Relaxed surfaces of AlMnCo3Fe7 (Pmm2)

Miller indices refer to the conventional cell with roughly a = 4.0 Å, b = 4.0 Å, c = 17.6 Å. A slab's termination, or an adsorbate's site, needn't be the most stable one. Unless it was free, the lattice is the bulk crystal's, which may come from another functional.

A (001) slab (4 Al, 12 Co, 28 Fe and 4 Mn atoms, net moment 0.1 μB), relaxed in r2SCAN with the first 36 atoms held:
48
Lattice="4.014 0 0 0 4.0209 0 0 0 47.7866" pbc="T T F"
Fe 0 0 11.554
Fe 2.007 2.01 11.556
Fe 2.007 0 13.011
Fe 0 2.01 13.003
Fe 0 0 14.461
Fe 2.007 2.01 14.462
Co 2.007 0 15.868
Co 0 2.01 15.867
Fe 0 0 17.267
Fe 2.007 2.01 17.265
Fe 2.007 0 18.722
Fe 0 2.01 18.724
Fe 0 0 20.195
Fe 2.007 2.01 20.188
Co 2.007 0 21.569
Co 0 2.01 21.572
Al 0 0 22.971
Mn 2.007 2.01 23.073
Mn 2.007 0 24.714
Al 0 2.01 24.831
Fe 0 0 26.334
Fe 2.007 2.01 26.334
Co 2.007 0 27.714
Co 0 2.01 27.709
Fe 0 0 29.127
Fe 2.007 2.01 29.129
Fe 2.007 0 30.585
Fe 0 2.01 30.577
Fe 0 0 32.035
Fe 2.007 2.01 32.035
Co 2.007 0 33.442
Co 0 2.01 33.44
Fe 0 0 34.84
Fe 2.007 2.01 34.839
Fe 2.007 0 36.296
Fe 0 2.01 36.298
Mn 2.007 0 7.16
Al 0 2.01 7.279
Fe 0 0 8.763
Fe 2.007 2.01 8.763
Co 2.007 0 10.134
Co 0 2.01 10.141
Fe 0 0 37.764
Fe 2.007 2.01 37.768
Co 2.007 0 39.151
Co 0 2.01 39.151
Al 0 0 40.523
Mn 2.007 2.01 40.63
